Relaxed surfaces of LuIr2B2 (I4/mmm)

Miller indices refer to the conventional cell with roughly a = 3.8 Å, c = 8.9 Å. A slab's termination, or an adsorbate's site, needn't be the most stable one. Unless it was free, the lattice is the bulk crystal's, which may come from another functional.

A (001) slab (8 B, 8 Ir and 4 Lu atoms), relaxed in PBEsol with the first 10 atoms held:
20
Lattice="3.8071 0 0 0 3.8071 0 0 0 31.758" pbc="T T F"
Lu 1.904 1.904 12.015
B 0 0 13.076
Ir 1.904 0 14.212
Ir 0 1.904 14.212
B 1.904 1.904 15.348
Lu 0 0 16.41
B 1.904 1.904 17.471
Ir 1.904 0 18.607
Ir 0 1.904 18.607
B 0 0 19.743
Lu 0 0 7.689
B 1.904 1.904 8.713
Ir 1.904 0 9.807
Ir 0 1.904 9.807
B 0 0 10.98
Lu 1.904 1.904 20.804
B 0 0 21.936
Ir 1.904 0 23.011
Ir 0 1.904 23.011
B 1.904 1.904 23.761

A (001) slab (16 B, 16 Ir and 8 Lu atoms), relaxed in PBEsol:
40
Lattice="5.384 0 0 0 5.384 0 0 0 32.8192" pbc="T T F"
Lu 0 0 7.864
B 2.692 0 8.898
B 0 2.692 8.898
Ir 1.367 1.367 9.842
Ir 4.017 1.367 9.842
Ir 1.367 4.017 9.842
Ir 4.017 4.017 9.842
B 0 0 10.987
B 2.692 2.692 11.052
Lu 2.692 0 12.032
Lu 0 2.692 12.032
B 0 0 13.065
B 2.692 2.692 13.072
Ir 1.346 1.346 14.219
Ir 4.038 1.346 14.219
Ir 1.346 4.038 14.219
Ir 4.038 4.038 14.219
B 2.692 0 15.364
B 0 2.692 15.364
Lu 0 0 16.408
Lu 2.692 2.692 16.412
B 2.692 0 17.455
B 0 2.692 17.455
Ir 1.346 1.346 18.6
Ir 4.038 1.346 18.6
Ir 1.346 4.038 18.6
Ir 4.038 4.038 18.6
B 0 0 19.747
B 2.692 2.692 19.754
Lu 2.692 0 20.788
Lu 0 2.692 20.788
B 0 0 21.767
B 2.692 2.692 21.832
Ir 1.325 1.325 22.977
Ir 4.059 1.325 22.977
Ir 1.325 4.059 22.977
Ir 4.059 4.059 22.977
B 2.692 0 23.921
B 0 2.692 23.921
Lu 2.692 2.692 24.955

A (114) slab (28 B, 28 Ir and 14 Lu atoms), relaxed in PBEsol:
70
Lattice="5.384 0 0 0 13.9 0 0 0 27.1561" pbc="T T F"
Lu 0 13.84 7.862
B 2.692 0.861 8.633
Ir 1.342 2.516 8.62
Ir 4.042 2.516 8.62
Ir 1.371 9.601 8.583
Ir 4.013 9.601 8.583
B 0 8.042 8.699
B 2.692 4.099 8.81
B 0 11.195 8.788
Lu 0 4.916 9.174
Lu 2.692 11.885 9.369
B 2.692 5.487 10.041
Ir 1.382 7.285 10.053
Ir 4.002 7.285 10.053
Ir 1.345 0.345 10.237
Ir 4.039 0.345 10.237
B 2.692 9.168 10.206
B 0 12.474 10.224
B 0 2.227 10.298
Lu 0 9.683 11.02
Lu 2.692 2.731 11.081
B 0 6.935 11.738
B 0 3.408 11.835
Ir 1.345 5.197 11.803
Ir 4.039 5.197 11.803
B 2.692 10.375 11.857
Ir 1.355 12.174 11.937
Ir 4.03 12.174 11.937
B 2.692 0.023 12.035
Lu 2.692 7.654 12.639
Lu 0 0.677 12.798
B 2.692 4.899 13.544
B 0 8.331 13.513
B 2.692 1.352 13.612
Ir 1.345 3.126 13.578
Ir 4.039 3.126 13.578
Ir 1.347 10.076 13.578
Ir 4.037 10.076 13.578
B 0 11.821 13.643
Lu 0 5.574 14.358
Lu 2.692 12.498 14.517
B 2.692 6.229 15.121
Ir 1.355 7.977 15.219
Ir 4.03 7.977 15.219
B 0 2.843 15.321
B 2.692 9.776 15.299
Ir 1.345 1.055 15.353
Ir 4.039 1.055 15.353
B 0 13.216 15.419
Lu 2.692 3.52 16.075
Lu 0 10.468 16.136
B 0 4.024 16.858
Ir 1.345 5.907 16.919
Ir 4.039 5.907 16.919
B 0 7.677 16.932
B 2.692 10.984 16.95
B 2.692 0.764 17.115
Ir 1.382 12.866 17.103
Ir 4.002 12.866 17.103
Lu 2.692 8.267 17.787
Lu 0 1.336 17.982
B 2.692 2.152 18.346
B 0 8.957 18.368
Ir 1.342 3.735 18.536
Ir 4.042 3.735 18.536
B 2.692 5.391 18.523
B 0 12.11 18.457
Ir 1.371 10.55 18.573
Ir 4.013 10.55 18.573
Lu 0 6.312 19.294

A (105) slab (28 B, 28 Ir and 14 Lu atoms), relaxed in PBEsol:
70
Lattice="7.6142 0 0 -1.9035 10.4834 0 0 0 26.4119" pbc="T T F"
Lu -0.003 0.031 7.841
B 1.92 2.406 8.059
B 5.694 2.393 8.051
Ir 1.908 4.508 8.199
Ir 5.707 4.497 8.18
Ir -0.001 2.706 8.761
Ir 3.809 2.686 8.82
B -0.002 4.989 9.103
B 3.809 4.922 9.153
Lu 1.906 7.007 9.235
Lu 5.706 6.958 9.278
Ir 1.912 0.939 9.594
Ir 5.702 0.939 9.597
B -0.014 9.248 9.56
B 3.82 9.247 9.561
Ir 1.903 9.7 10.386
Ir 5.711 9.701 10.471
B 3.807 1.424 10.643
B 0 1.449 10.656
Lu 1.894 3.588 10.788
Lu 5.721 3.592 10.787
B 3.812 5.741 10.994
B -0.005 5.753 10.988
Ir -0.005 7.964 11.251
Ir 3.812 7.962 11.251
Ir 1.903 6.24 12.02
Ir 5.711 6.238 12.047
B 5.711 8.438 12.338
B 1.903 8.459 12.275
Lu 1.926 0.143 12.381
Lu 5.688 0.139 12.382
B 0 2.296 12.534
B 3.807 2.288 12.566
Ir 0 4.491 12.806
Ir 3.807 4.486 12.805
Ir 1.903 2.769 13.607
Ir 5.711 2.764 13.606
B 1.904 4.967 13.846
B 5.711 4.96 13.878
Lu 0.023 7.116 14.03
Lu 3.785 7.112 14.031
B 1.904 9.279 14.137
B 5.71 9.301 14.074
Ir 0 1.018 14.365
Ir 3.808 1.015 14.392
Ir -0.005 9.776 15.161
Ir 3.812 9.774 15.161
B 1.898 1.514 15.418
B 5.716 1.502 15.424
Lu -0.01 3.663 15.625
Lu 3.817 3.667 15.624
B 1.904 5.831 15.769
B 5.711 5.806 15.756
Ir 5.711 8.038 15.941
Ir 1.904 8.039 16.026
Ir 0.009 6.317 16.815
Ir 3.799 6.316 16.818
B -0.013 8.491 16.851
B 3.821 8.49 16.852
Lu 0.005 0.297 17.134
Lu 3.804 0.248 17.177
B 1.901 2.333 17.259
B 5.713 2.266 17.309
Ir 1.901 4.569 17.592
Ir 5.712 4.549 17.651
Ir 3.803 2.747 18.213
Ir 0.004 2.759 18.232
B 3.79 4.849 18.353
B 0.016 4.862 18.361
Lu 5.714 7.224 18.571

A (103) slab (12 B, 12 Ir and 6 Lu atoms), relaxed in PBEsol:
30
Lattice="3.8071 0 0 -1.9035 7.206 0 0 0 28.0104" pbc="T T F"
Ir 1.903 1.457 7.754
B -0.001 6.551 8.104
Lu 1.903 4.104 8.264
B -0.001 2.109 8.579
Ir 1.903 7.069 8.77
Ir -0.001 5.54 9.943
B -0.001 3.315 10.2
Lu 1.903 1.186 10.501
B 1.903 6.255 10.882
Ir 1.903 4.041 11.108
Ir 0 2.521 12.268
B 0 0.3 12.522
Lu 0 5.377 12.838
B 1.904 3.209 13.174
Ir 1.903 1.008 13.421
Ir 1.904 6.696 14.589
B 1.903 4.495 14.836
Lu 0 2.327 15.173
B 1.904 0.198 15.489
Ir 0 5.183 15.743
Ir 1.904 3.663 16.903
B 1.904 1.449 17.129
Lu 1.904 6.518 17.51
B 0.001 4.39 17.81
Ir 0.001 2.164 18.068
Ir 1.904 0.635 19.24
B 0.001 5.595 19.431
Lu 1.905 3.6 19.746
B 0.001 1.153 19.907
Ir 1.904 6.247 20.257
